Relaxed structures: Pnma Ni2Si(100) on I4/mcm W5Si3(110)

4 cells of Ni2Si(100) on 3 of W5Si3(110), with [02-1] along [1-13]; the film is strained by −0.1% and −3.0% in the plane and +2.6% along its normal. The learned potential PET-MAD placed the film on the substrate, for up to three pairs of terminations. DFT then relaxed up to 6 Å on each side of the interface, with the rest of the substrate held and the rest of the film rigid, and the same atoms of each slab alone.

The interface (80 Ni, 76 Si and 60 W atoms), relaxed in r2SCAN+rVV10:
216
Lattice="7.388 6.785 0 -7.388 6.785 0 0 0 38.4" pbc="T T F"
Si -6.161 6.791 6.533
Si -3.7 6.786 6.538
Si -1.236 6.791 6.533
Si 1.225 6.786 6.538
Si 3.69 6.791 6.533
Si 6.15 6.786 6.538
W 0.001 2.028 7.645
Si -2.465 3.393 7.633
Si 2.46 3.393 7.633
W -4.929 4.762 7.646
W -0.004 4.762 7.646
W 4.921 4.762 7.646
W -2.462 8.813 7.645
W 2.464 8.813 7.645
Si -0.003 10.178 7.633
W -2.462 5.735 8.591
W 2.463 5.735 8.591
W -4.925 7.835 8.591
W 0 7.835 8.591
W 4.925 7.835 8.591
W 0.001 12.52 8.591
Si 0.001 1.096 9.976
W -3.694 3.393 10.022
W -1.23 3.393 10.021
W 1.231 3.393 10.022
W 3.695 3.393 10.021
Si -4.922 5.688 9.976
Si 0.003 5.688 9.976
Si 4.929 5.688 9.976
Si -2.462 7.881 9.976
Si 2.463 7.881 9.976
W -1.232 10.178 10.022
W 1.232 10.178 10.021
W -2.46 5.784 11.343
W 2.465 5.784 11.343
W -4.925 7.784 11.343
W 0.001 7.784 11.343
W 4.926 7.784 11.343
W 0.003 12.569 11.343
Si -2.463 3.392 12.261
Si 2.463 3.393 12.261
Si 0 10.178 12.261
W 0 2.029 12.373
W -4.925 4.756 12.373
W 0 4.756 12.373
W 4.925 4.756 12.373
W -2.463 8.814 12.373
W 2.463 8.814 12.373
Si -6.157 6.785 13.377
Si -3.694 6.785 13.377
Si -1.231 6.785 13.377
Si 1.231 6.785 13.377
Si 3.694 6.785 13.377
Si 6.157 6.785 13.377
W -2.463 4.755 14.379
W 2.472 4.762 14.406
W -4.931 8.824 14.384
W 0.005 8.824 14.384
W 4.925 8.809 14.369
W -0.01 11.547 14.406
Si 0.001 3.391 14.48
Si -2.463 10.189 14.5
Si 2.461 10.176 14.48
W 0 1.006 15.419
W -4.93 5.766 15.418
W 0.005 5.767 15.418
W 4.925 5.797 15.415
W -2.463 7.799 15.37
W 2.461 7.791 15.419
W -1.222 3.391 16.75
Si -2.463 5.677 16.716
Si -4.945 7.891 16.73
Si 0.018 7.892 16.73
W 3.684 10.176 16.749
W 1.237 3.39 16.761
W 3.705 3.407 16.801
Si 2.416 5.696 16.812
Si 4.925 7.905 16.759
W -1.243 10.193 16.801
W 1.225 10.176 16.761
Si 0.047 12.482 16.813
W -2.463 7.814 17.984
W 4.925 5.757 18.106
W -0.008 1.001 18.211
W -4.867 5.867 18.211
W -0.059 5.867 18.21
W 2.47 7.785 18.21
W -2.463 4.647 18.971
Si 0.105 3.49 19.052
W -4.906 8.653 19.082
W -0.02 8.653 19.083
W 4.925 8.812 19.095
Si 2.357 10.274 19.052
W 2.532 4.728 19.156
Si -2.463 10.032 19.196
W -0.07 11.513 19.157
Ni -2.465 6.817 20.261
Ni -6.219 6.715 20.354
Ni 1.292 6.715 20.353
Si 3.6 6.926 20.393
Si 6.249 6.926 20.393
Ni 4.924 5.032 20.527
Ni -0.391 2.317 20.796
Ni -4.333 4.99 20.832
Ni -0.596 4.99 20.833
Ni 2.851 9.101 20.796
Ni -3.984 9.764 21.03
Ni -0.944 9.763 21.03
Si -2.464 3.659 21.394
Si -4.256 7.231 21.489
Si -0.673 7.231 21.488
Si 1.27 3.871 21.57
Si 1.19 10.656 21.57
Ni 2.938 5.325 21.824
Ni 4.924 8.238 21.77
Ni -0.478 12.11 21.824
Ni 1.485 1.725 22.122
Ni 0.975 8.509 22.122
Ni -2.464 8.365 22.337
Si -2.464 10.745 22.478
Ni -2.465 5.72 22.645
Ni -5.809 5.928 22.769
Ni 0.88 5.928 22.769
Ni -0.665 3.397 23.048
Ni 4.924 6.171 22.978
Ni 3.125 10.182 23.048
Ni -0.48 0.825 23.296
Ni 2.939 7.61 23.295
Ni 2.98 3.317 23.421
Ni -0.52 10.101 23.421
Ni -4.263 7.599 23.853
Ni -0.666 7.599 23.852
Si 4.924 8.728 23.982
Si -4.214 5.39 24.212
Si -0.715 5.39 24.212
Si 2.991 5.53 24.153
Si -0.532 12.315 24.153
Si 1.179 2.039 24.31
Si 1.281 8.824 24.309
Si -2.464 8.855 24.539
Ni -2.464 4.096 24.751
Ni 1.161 4.24 24.797
Ni 1.299 11.025 24.797
Ni -2.464 11.126 24.794
Ni -2.464 6.611 25.334
Ni -6.194 6.733 25.282
Ni 1.265 6.733 25.282
Ni 4.924 6.849 25.305
Ni -0.695 2.458 25.595
Ni 3.154 9.243 25.595
Ni -4.362 9.328 25.758
Ni -0.567 9.328 25.758
Ni -4.311 4.99 26.432
Ni -0.617 4.99 26.432
Ni 3.077 4.99 26.432
Ni -0.617 11.775 26.432
Si -4.311 7.205 26.686
Si -0.617 7.205 26.686
Si 3.077 7.205 26.686
Si 6.771 7.205 26.686
Si -2.464 3.813 26.996
Si 1.23 3.813 26.996
Si -2.464 10.598 26.996
Si 1.23 10.598 26.996
Ni 1.23 1.592 27.271
Ni -2.464 8.377 27.271
Ni 1.23 8.377 27.271
Ni 4.924 8.377 27.271
Ni -6.158 5.995 27.854
Ni -2.464 5.995 27.854
Ni 1.23 5.995 27.854
Ni 4.923 5.995 27.854
Ni -0.618 3.076 28.2
Ni 3.076 3.076 28.2
Ni -0.618 9.861 28.2
Ni 3.076 9.861 28.2
Ni -0.617 0.725 28.981
Ni -4.311 7.51 28.981
Ni -0.617 7.51 28.981
Ni 3.077 7.51 28.981
Si -4.31 5.266 29.056
Si -0.616 5.266 29.056
Si 3.078 5.267 29.056
Si -0.616 12.051 29.056
Ni -2.464 4.104 29.547
Ni 1.23 4.104 29.547
Ni -2.464 10.889 29.547
Ni 1.23 10.889 29.547
Si 1.231 1.86 29.593
Si -2.463 8.645 29.593
Si 1.231 8.645 29.593
Si 4.925 8.645 29.593
Ni -6.156 6.433 30.39
Ni -2.462 6.433 30.39
Ni 1.232 6.433 30.39
Ni 4.926 6.433 30.39
Ni -0.617 2.752 30.72
Ni -4.311 9.537 30.72
Ni -0.617 9.537 30.72
Ni 3.077 9.537 30.72
Ni -4.31 5.061 31.347
Ni -0.616 5.061 31.347
Ni 3.078 5.061 31.347
Ni -0.616 11.846 31.347
Si -4.311 7.298 31.504
Si -0.617 7.298 31.504
Si 3.077 7.298 31.504
Si 6.771 7.298 31.504
Ni 1.23 1.66 31.941
Si -2.463 3.898 31.856
Si 1.231 3.898 31.856
Ni -2.464 8.445 31.941
Ni 1.23 8.445 31.941
Ni 4.924 8.445 31.941
Si -2.463 10.683 31.856
Si 1.231 10.683 31.856

The strained slab of Pnma Ni2Si(100) alone (80 Ni and 40 Si atoms), relaxed in r2SCAN+rVV10:
120
Lattice="7.388 6.785 0 -7.388 6.785 0 0 0 25.6" pbc="T T F"
Ni -6.158 6.271 7.071
Ni -2.464 6.27 7.071
Ni 1.23 6.27 7.071
Ni 4.924 6.27 7.071
Ni -0.617 2.789 7.328
Ni -4.311 9.574 7.328
Ni -0.617 9.574 7.328
Ni 3.077 9.574 7.328
Si -0.617 0.579 7.75
Si 3.077 7.364 7.75
Si -4.311 7.364 7.75
Si -0.617 7.364 7.75
Si -2.464 3.959 7.872
Si 1.23 3.959 7.872
Si -2.464 10.744 7.873
Si 1.23 10.744 7.872
Ni -4.311 5.14 8.209
Ni -0.617 5.14 8.209
Ni 3.077 5.14 8.21
Ni -0.617 11.925 8.209
Ni 1.23 1.683 8.515
Ni -2.464 8.468 8.515
Ni 1.23 8.468 8.515
Ni 4.924 8.468 8.515
Ni -6.158 6.04 9.47
Ni -2.464 6.04 9.47
Ni 1.23 6.04 9.47
Ni 4.924 6.04 9.47
Ni -0.618 3.254 9.78
Ni 3.076 3.254 9.78
Ni -0.618 10.039 9.78
Ni 3.076 10.039 9.78
Ni -0.617 0.801 10.147
Ni -4.311 7.586 10.147
Ni -0.618 7.586 10.147
Ni 3.077 7.586 10.146
Si -4.311 5.384 10.654
Si -0.618 5.385 10.654
Si 3.076 5.385 10.654
Si -0.617 12.169 10.654
Si 1.229 2.019 10.76
Si -2.465 8.804 10.76
Si 1.23 8.804 10.76
Si 4.923 8.804 10.76
Ni -2.465 4.204 11.303
Ni 1.229 4.205 11.303
Ni -2.465 10.989 11.303
Ni 1.229 10.989 11.303
Ni -6.159 6.726 11.849
Ni -2.465 6.726 11.849
Ni 1.229 6.726 11.849
Ni 4.923 6.726 11.849
Ni -0.618 2.51 12.201
Ni -4.312 9.295 12.201
Ni -0.618 9.295 12.201
Ni 3.076 9.294 12.201
Ni -4.312 4.998 12.942
Ni -0.618 4.998 12.942
Ni 3.076 4.998 12.942
Ni -0.618 11.783 12.942
Si -4.312 7.213 13.196
Si -0.618 7.213 13.196
Si 3.076 7.213 13.196
Si 6.77 7.213 13.196
Si -2.465 3.821 13.506
Si 1.229 3.821 13.506
Si -2.465 10.606 13.506
Si 1.229 10.606 13.506
Ni 1.229 1.6 13.781
Ni -2.465 8.385 13.781
Ni 1.229 8.385 13.781
Ni 4.923 8.385 13.781
Ni -6.159 6.003 14.365
Ni -2.465 6.003 14.365
Ni 1.229 6.003 14.365
Ni 4.923 6.003 14.365
Ni -0.618 3.084 14.71
Ni 3.075 3.084 14.71
Ni -0.618 9.869 14.71
Ni 3.075 9.869 14.71
Ni -0.617 0.733 15.491
Ni -4.311 7.518 15.491
Ni -0.617 7.518 15.491
Ni 3.077 7.518 15.491
Si -4.31 5.274 15.566
Si -0.616 5.274 15.566
Si 3.077 5.274 15.566
Si -0.617 12.059 15.566
Si 1.23 1.868 16.103
Ni -2.464 4.112 16.057
Ni 1.229 4.112 16.057
Si -2.463 8.653 16.103
Si 1.23 8.653 16.103
Si 4.924 8.653 16.103
Ni -2.465 10.897 16.057
Ni 1.229 10.897 16.057
Ni -6.157 6.441 16.9
Ni -2.463 6.441 16.9
Ni 1.231 6.441 16.9
Ni 4.925 6.441 16.9
Ni -0.618 2.76 17.23
Ni -4.312 9.545 17.23
Ni -0.618 9.546 17.23
Ni 3.076 9.546 17.23
Ni -4.311 5.069 17.857
Ni -0.617 5.069 17.857
Ni 3.077 5.069 17.857
Ni -0.617 11.854 17.857
Si -4.311 7.306 18.015
Si -0.617 7.306 18.015
Si 3.076 7.306 18.015
Si 6.77 7.306 18.015
Si -2.464 3.906 18.366
Si 1.23 3.906 18.366
Si -2.464 10.691 18.366
Si 1.23 10.691 18.366
Ni 1.229 1.668 18.451
Ni -2.465 8.453 18.451
Ni 1.229 8.453 18.451
Ni 4.923 8.453 18.451

The interface (80 Ni, 76 Si and 60 W atoms), relaxed in r2SCAN+rVV10:
216
Lattice="7.388 6.785 0 -7.388 6.785 0 0 0 40.32" pbc="T T F"
Si -6.156 6.786 7.385
Si -1.23 6.786 7.385
Si 3.695 6.786 7.385
Si -2.458 3.392 8.331
Si 2.467 3.392 8.331
Si 0.005 10.177 8.331
W 0.03 2.014 8.439
W -4.96 4.77 8.44
W -0.035 4.77 8.44
W 4.89 4.77 8.44
W -2.433 8.799 8.439
W 2.493 8.799 8.439
W -2.555 5.763 9.324
W 2.37 5.763 9.324
W -4.829 7.807 9.323
W 0.096 7.807 9.323
W 5.022 7.807 9.323
W -0.092 12.548 9.324
Si 0.02 1.097 10.734
W -1.234 3.404 10.75
W 1.239 3.382 10.746
W 3.691 3.404 10.75
Si -4.94 5.69 10.733
Si -0.015 5.69 10.733
Si 4.91 5.69 10.733
Si -2.443 7.882 10.734
Si 2.482 7.882 10.734
W -1.224 10.167 10.746
W 1.228 10.189 10.75
W 3.702 10.167 10.746
W -2.46 5.783 12.076
W 2.466 5.783 12.076
W -4.926 7.787 12.076
W 0 7.787 12.076
W 4.925 7.787 12.076
W 0.003 12.568 12.076
Si -2.463 3.392 12.996
Si 2.463 3.393 12.996
Si 0 10.178 12.996
W 0 2.029 13.108
W -4.925 4.756 13.108
W 0 4.756 13.108
W 4.925 4.756 13.108
W -2.463 8.814 13.108
W 2.463 8.814 13.108
Si -6.157 6.785 14.113
Si -3.694 6.785 14.113
Si -1.231 6.785 14.113
Si 1.231 6.785 14.113
Si 3.694 6.785 14.113
Si 6.157 6.785 14.113
W -2.463 4.756 15.117
W 2.463 4.756 15.117
W -4.925 8.814 15.117
W 0 8.814 15.117
W 4.925 8.814 15.117
W 0 11.541 15.117
Si -0.01 3.391 15.216
Si -2.446 10.185 15.234
Si 2.463 10.18 15.228
W 0.004 1.014 16.134
W -4.911 5.774 16.149
W -0.003 5.782 16.135
W -2.468 7.8 16.143
W 2.462 7.806 16.145
W 4.931 5.791 16.161
W -1.224 3.384 17.494
W 1.225 3.39 17.487
W 3.701 3.424 17.501
Si -2.486 5.682 17.499
Si 2.495 5.703 17.468
Si -4.914 7.907 17.487
Si 0.013 7.916 17.505
Si 4.944 7.883 17.519
W -1.226 10.208 17.525
W 1.253 10.205 17.527
W 3.694 10.158 17.512
Si -0.023 12.484 17.482
W -0.074 5.765 18.823
W 0.073 0.985 18.898
W -4.859 5.822 18.895
W 4.923 5.801 18.926
W -2.43 7.827 18.865
W 2.442 7.773 18.913
W -2.381 4.663 19.826
W 2.286 4.773 19.754
W -4.894 8.882 19.812
W -0.012 8.883 19.848
Si -2.503 10.229 19.849
W 0.253 11.611 19.806
Si -0.016 3.254 19.888
W 4.926 8.708 19.873
Si 2.505 10.092 19.918
Si 6.402 6.707 20.932
Si 1.055 6.828 20.949
Si -3.63 6.857 20.916
Ni -1.24 6.867 20.956
Ni 3.359 6.606 21.061
Ni -6.054 7.043 21.263
Ni -0.196 4.781 21.448
Ni -4.362 4.811 21.498
Ni -2.534 8.739 21.559
Ni 3.611 4.04 21.71
Ni -1.192 10.873 21.652
Ni 1.31 2.971 21.979
Ni 1.231 10 21.965
Ni -2.316 3.351 22.155
Ni 5.043 7.745 22.245
Si -2.211 5.514 22.54
Si -0.498 8.753 22.578
Si 3.153 8.931 22.608
Si 1.723 5.204 22.658
Si 1.239 12.08 22.747
Si 4.884 5.53 22.816
Si -0.537 2.107 22.948
Si -4.21 9.003 23.045
Ni -0.143 6.599 23.157
Ni -4.21 6.698 23.161
Ni 6.914 6.586 23.282
Ni 3.118 6.834 23.494
Ni -4.205 4.164 23.907
Ni -0.43 4.191 23.925
Ni -0.431 10.859 23.956
Ni 3.263 4.304 24.12
Ni -2.206 8.472 24.199
Ni 1.328 8.539 24.204
Ni 1.325 1.623 24.272
Ni 4.994 8.471 24.481
Ni -2.284 5.946 24.756
Ni -6.007 5.939 24.924
Ni 1.404 5.924 24.968
Ni 5.086 5.939 25.026
Si 1.372 3.725 25.329
Si -2.323 3.788 25.294
Si -0.447 7.164 25.335
Si -2.271 10.504 25.338
Si 1.38 10.534 25.331
Si -4.126 7.144 25.379
Si 6.927 7.167 25.499
Si 3.219 7.147 25.668
Ni -0.469 2.566 25.9
Ni -4.144 9.297 25.858
Ni -0.461 9.303 25.922
Ni 3.202 9.362 25.933
Ni -4.13 5.06 26.414
Ni -0.49 5.059 26.42
Ni 3.226 4.967 26.508
Ni -0.444 11.789 26.46
Ni -2.302 7.635 26.769
Ni -5.971 7.673 26.81
Ni 1.322 7.684 26.83
Ni 5.115 7.691 26.882
Ni -2.309 3.346 27.561
Ni 1.385 3.346 27.561
Ni -2.309 10.131 27.561
Ni 1.385 10.131 27.561
Si -6.003 5.561 27.815
Si -2.309 5.561 27.815
Si 1.385 5.561 27.815
Si 5.079 5.561 27.815
Si -0.462 2.169 28.125
Si -4.156 8.954 28.125
Si -0.462 8.954 28.125
Si 3.232 8.954 28.125
Ni -4.157 6.733 28.4
Ni -0.462 6.733 28.4
Ni 3.232 6.733 28.4
Ni 6.926 6.733 28.4
Ni -4.157 4.351 28.984
Ni -0.463 4.351 28.984
Ni 3.231 4.351 28.984
Ni -0.463 11.136 28.984
Ni 1.384 1.432 29.329
Ni -2.31 8.217 29.329
Ni 1.384 8.217 29.329
Ni 5.078 8.217 29.329
Ni -6.003 5.866 30.11
Ni -2.309 5.866 30.11
Ni 1.385 5.866 30.11
Ni 5.079 5.866 30.11
Si -2.308 3.623 30.185
Si 1.386 3.623 30.185
Si -2.308 10.408 30.185
Si 1.386 10.408 30.185
Ni -0.462 2.46 30.676
Si -4.155 7.001 30.722
Si -0.461 7.001 30.722
Si 3.233 7.001 30.722
Si 6.927 7.001 30.722
Ni -4.156 9.245 30.676
Ni -0.462 9.245 30.676
Ni 3.232 9.245 30.676
Ni -4.154 4.789 31.519
Ni -0.461 4.789 31.519
Ni 3.233 4.789 31.519
Ni -0.461 11.574 31.519
Ni -6.003 7.893 31.849
Ni -2.309 7.894 31.849
Ni 1.385 7.893 31.849
Ni 5.079 7.894 31.849
Ni -2.308 3.417 32.477
Ni 1.386 3.417 32.477
Ni -2.308 10.202 32.477
Ni 1.386 10.202 32.477
Si -6.003 5.654 32.634
Si -2.309 5.654 32.634
Si 1.385 5.654 32.634
Si 5.079 5.654 32.634
Si -0.461 2.254 32.985
Si -4.155 9.039 32.985
Si -0.461 9.039 32.985
Si 3.233 9.039 32.985
Ni -4.156 6.801 33.07
Ni -0.462 6.801 33.07
Ni 3.232 6.801 33.07
Ni 6.926 6.801 33.07

The interface (80 Ni, 76 Si and 60 W atoms), relaxed in r2SCAN+rVV10:
216
Lattice="7.388 6.785 0 -7.388 6.785 0 0 0 40.32" pbc="T T F"
Si -6.161 6.791 7.336
Si -3.7 6.786 7.342
Si -1.236 6.791 7.336
Si 1.225 6.786 7.342
Si 3.69 6.791 7.336
Si 6.15 6.786 7.342
W 0.001 2.028 8.448
Si -2.465 3.393 8.437
Si 2.46 3.393 8.437
W -4.929 4.762 8.449
W -0.004 4.762 8.449
W 4.921 4.762 8.449
W -2.462 8.813 8.448
W 2.464 8.813 8.448
Si -0.003 10.178 8.437
W -2.462 5.735 9.394
W 2.463 5.735 9.394
W -4.925 7.835 9.394
W 0 7.835 9.394
W 4.925 7.835 9.394
W 0.001 12.52 9.394
Si 0.001 1.096 10.78
W -3.694 3.393 10.825
W -1.23 3.393 10.824
W 1.231 3.393 10.825
W 3.695 3.393 10.824
Si -4.922 5.688 10.78
Si 0.003 5.688 10.78
Si 4.929 5.688 10.78
Si -2.462 7.881 10.78
Si 2.463 7.881 10.78
W -1.232 10.178 10.825
W 1.232 10.178 10.824
W -2.46 5.784 12.146
W 2.465 5.784 12.146
W -4.925 7.784 12.146
W 0.001 7.784 12.146
W 4.926 7.784 12.146
W 0.003 12.569 12.146
Si -2.463 3.392 13.064
Si 2.463 3.393 13.064
Si 0 10.178 13.064
W 0 2.029 13.176
W -4.925 4.756 13.176
W 0 4.756 13.176
W 4.925 4.756 13.176
W -2.463 8.814 13.176
W 2.463 8.814 13.176
Si -6.157 6.785 14.18
Si -3.694 6.785 14.18
Si -1.231 6.785 14.18
Si 1.231 6.785 14.18
Si 3.694 6.785 14.18
Si 6.157 6.785 14.18
W -2.456 4.765 15.178
W 2.456 4.765 15.178
W -4.93 8.823 15.163
W 0 8.817 15.195
W 4.931 8.823 15.164
W 0 11.546 15.209
Si 0 3.383 15.287
Si -2.425 10.164 15.27
Si 2.426 10.165 15.271
W 0 0.974 16.221
W -4.923 5.743 16.228
W 4.924 5.743 16.228
W 0 5.769 16.233
W -2.453 7.776 16.23
W 2.453 7.777 16.23
Si -4.954 7.852 17.477
Si 4.955 7.852 17.478
W -3.691 10.154 17.495
W 3.692 10.155 17.496
W -1.218 3.389 17.562
W 1.219 3.389 17.562
Si -2.456 5.664 17.585
Si 2.457 5.664 17.585
Si 0 7.84 17.574
W -1.236 10.156 17.572
W 1.237 10.156 17.571
Si 0.001 12.441 17.646
W 0 0.974 19.027
W -4.947 5.838 19.001
W 4.948 5.838 19.001
W -2.482 7.74 19.001
W 2.483 7.74 19
W 0 5.791 19.099
W -4.885 8.842 19.681
W 4.886 8.842 19.682
Si -2.515 10.213 19.811
Si 2.515 10.213 19.81
W -2.472 4.766 19.914
W 2.473 4.766 19.914
W 0.001 8.784 19.851
Si 0.001 3.355 20.04
W 0.001 11.54 20.038
Ni -1.459 6.933 21.175
Ni 1.461 6.933 21.175
Ni -5.85 7.045 21.156
Ni 5.852 7.045 21.156
Ni -1.675 2.752 21.847
Ni 1.679 2.752 21.848
Si -3.677 8.118 21.8
Si 3.681 8.118 21.802
Ni -1.783 9.439 21.751
Ni 1.788 9.439 21.751
Si -1.959 11.68 21.847
Si 1.962 11.68 21.846
Si -1.615 4.929 22.245
Si 1.618 4.929 22.245
Ni -3.603 5.981 22.438
Ni 3.606 5.98 22.439
Si 0.002 8.246 22.453
Si 0.002 1.384 22.562
Ni 0.002 12.653 22.599
Ni 0.002 6.172 23.115
Ni -3.703 3.516 23.196
Ni 3.707 3.516 23.196
Ni 0.002 10.368 23.287
Ni 0.002 3.667 23.435
Ni -5.33 7.659 23.565
Ni -2.055 7.683 23.59
Ni 2.059 7.683 23.59
Ni 5.334 7.659 23.565
Ni -5.521 5.177 24.159
Ni 5.524 5.177 24.16
Si -1.877 2.949 24.541
Si 1.881 2.949 24.542
Ni -1.849 5.194 24.464
Ni 1.853 5.194 24.464
Si -1.862 9.764 24.541
Si 1.866 9.764 24.541
Si -3.716 6.397 24.747
Si 3.72 6.397 24.748
Si 0.002 13.104 24.797
Ni 0.002 8.508 25.038
Ni 0.002 1.73 25.085
Ni -3.701 8.607 25.214
Ni 3.704 8.607 25.214
Si 0.002 6.274 25.298
Ni -3.739 4.272 25.769
Ni 3.743 4.272 25.769
Ni 0.002 10.999 25.751
Ni 0.002 4.089 25.858
Ni -5.552 6.945 26.11
Ni 5.556 6.945 26.11
Ni -1.934 7.009 26.17
Ni 1.938 7.009 26.17
Ni -1.845 2.623 26.845
Ni 1.849 2.623 26.845
Ni -1.845 9.408 26.845
Ni 1.849 9.408 26.845
Si -1.845 4.838 27.099
Si 1.849 4.838 27.099
Si -1.845 11.623 27.099
Si 1.849 11.623 27.099
Si 0.002 1.446 27.409
Si -3.692 8.231 27.409
Si 0.002 8.231 27.409
Si 3.696 8.231 27.409
Ni -3.692 6.016 27.664
Ni 0.002 6.016 27.664
Ni 3.696 6.016 27.664
Ni 0.002 12.801 27.664
Ni -3.692 3.621 28.266
Ni 0.002 3.621 28.266
Ni 3.696 3.621 28.266
Ni 0.002 10.406 28.266
Ni -5.54 7.526 28.651
Ni -1.846 7.526 28.651
Ni 1.847 7.526 28.651
Ni 5.541 7.526 28.651
Ni -5.537 5.15 29.337
Ni -1.843 5.151 29.337
Ni 1.851 5.151 29.337
Ni 5.545 5.151 29.337
Si -1.843 2.92 29.477
Si 1.851 2.92 29.477
Si -1.843 9.705 29.477
Si 1.851 9.705 29.477
Si -3.689 6.284 29.986
Si 0.005 6.284 29.986
Si 3.699 6.284 29.986
Si 0.005 13.069 29.986
Ni 0.003 1.73 30.06
Ni -3.691 8.515 30.06
Ni 0.003 8.515 30.06
Ni 3.697 8.515 30.06
Ni -3.689 4.111 30.722
Ni 0.005 4.111 30.722
Ni 3.699 4.111 30.722
Ni 0.005 10.896 30.722
Ni -5.537 7.007 31.187
Ni -1.843 7.007 31.187
Ni 1.851 7.008 31.187
Ni 5.545 7.008 31.187
Ni -1.843 2.591 31.721
Ni 1.851 2.591 31.721
Ni -1.843 9.376 31.721
Ni 1.851 9.376 31.721
Si 0.005 1.397 32.365
Si -1.842 4.745 32.415
Si 1.851 4.745 32.415
Ni -3.69 5.967 32.4
Ni 0.004 5.967 32.4
Ni 3.698 5.967 32.4
Si -3.689 8.182 32.365
Si 0.005 8.182 32.365
Si 3.699 8.182 32.365
Si -1.842 11.53 32.415
Si 1.852 11.53 32.415
Ni 0.004 12.752 32.4
Ni -3.692 3.542 33.071
Ni 0.002 3.542 33.071
Ni 3.696 3.542 33.071
Ni 0.002 10.328 33.071

The strained slab of Pnma Ni2Si(100) alone (80 Ni and 40 Si atoms), relaxed in r2SCAN+rVV10:
120
Lattice="7.388 6.785 0 -7.388 6.785 0 0 0 25.6" pbc="T T F"
Ni -5.537 6.956 6.896
Ni -1.843 6.956 6.896
Ni 1.851 6.956 6.896
Ni 5.544 6.956 6.896
Si 0.004 1.371 7.443
Si -3.69 8.156 7.443
Si 0.004 8.156 7.443
Si 3.697 8.156 7.443
Ni -1.843 2.595 7.615
Ni 1.851 2.595 7.615
Si -1.843 4.816 7.557
Si 1.851 4.816 7.557
Ni -1.843 9.38 7.615
Ni 1.85 9.38 7.615
Si -1.843 11.601 7.557
Si 1.851 11.601 7.557
Ni -3.69 5.995 8.21
Ni 0.004 5.995 8.21
Ni 3.698 5.995 8.21
Ni 0.004 12.78 8.21
Ni -3.69 3.622 8.812
Ni 0.004 3.622 8.812
Ni 3.698 3.622 8.812
Ni 0.004 10.407 8.812
Ni -5.537 7.571 9.285
Ni -1.843 7.571 9.285
Ni 1.851 7.571 9.285
Ni 5.545 7.571 9.285
Ni -5.537 5.157 9.859
Ni -1.843 5.157 9.859
Ni 1.85 5.157 9.859
Ni 5.544 5.157 9.859
Si -1.843 2.934 10.056
Si 1.851 2.934 10.056
Si -1.843 9.719 10.056
Si 1.85 9.719 10.056
Si -3.69 6.384 10.415
Si 0.004 6.384 10.415
Si 3.697 6.384 10.415
Si 0.004 13.169 10.415
Ni 0.003 1.805 10.741
Ni -3.691 8.59 10.741
Ni 0.003 8.59 10.741
Ni 3.697 8.59 10.741
Ni -3.691 4.237 11.346
Ni 0.003 4.237 11.346
Ni 3.697 4.237 11.346
Ni 0.003 11.022 11.346
Ni -5.538 6.966 11.736
Ni -1.844 6.966 11.736
Ni 1.85 6.966 11.736
Ni 5.544 6.967 11.736
Ni -1.844 2.628 12.402
Ni 1.85 2.628 12.402
Ni -1.844 9.413 12.402
Ni 1.85 9.413 12.402
Si -1.844 4.843 12.656
Si 1.85 4.843 12.656
Si -1.844 11.628 12.656
Si 1.85 11.628 12.656
Si 0.003 1.45 12.966
Si -3.691 8.235 12.966
Si 0.003 8.236 12.966
Si 3.697 8.236 12.966
Ni -3.691 6.021 13.22
Ni 0.003 6.021 13.22
Ni 3.697 6.021 13.22
Ni 0.003 12.806 13.22
Ni -3.69 3.626 13.823
Ni 0.004 3.626 13.823
Ni 3.697 3.626 13.823
Ni 0.004 10.411 13.823
Ni -5.539 7.53 14.207
Ni -1.845 7.53 14.207
Ni 1.849 7.53 14.207
Ni 5.543 7.53 14.207
Ni -5.536 5.155 14.894
Ni -1.842 5.155 14.894
Ni 1.852 5.155 14.894
Ni 5.546 5.155 14.894
Si -1.842 2.924 15.033
Si 1.852 2.924 15.033
Si -1.842 9.709 15.033
Si 1.852 9.709 15.033
Si -3.688 6.288 15.542
Si 0.006 6.288 15.542
Si 3.7 6.288 15.542
Si 0.006 13.073 15.542
Ni 0.004 1.735 15.617
Ni -3.69 8.52 15.617
Ni 0.004 8.52 15.617
Ni 3.698 8.52 15.617
Ni -3.688 4.115 16.278
Ni 0.006 4.115 16.278
Ni 3.7 4.115 16.278
Ni 0.006 10.9 16.278
Ni -5.536 7.012 16.744
Ni -1.842 7.012 16.744
Ni 1.852 7.012 16.744
Ni 5.546 7.012 16.744
Ni -1.842 2.595 17.278
Ni 1.852 2.595 17.278
Ni -1.842 9.38 17.278
Ni 1.852 9.38 17.278
Si 0.006 1.401 17.921
Si -3.688 8.186 17.921
Si 0.006 8.186 17.921
Si 3.7 8.186 17.921
Si -1.841 4.749 17.971
Si 1.853 4.749 17.971
Ni -3.688 5.972 17.957
Ni 0.006 5.972 17.957
Ni 3.7 5.972 17.957
Si -1.841 11.534 17.971
Si 1.853 11.534 17.971
Ni 0.006 12.757 17.957
Ni -3.69 3.547 18.627
Ni 0.004 3.547 18.627
Ni 3.698 3.547 18.627
Ni 0.004 10.332 18.627
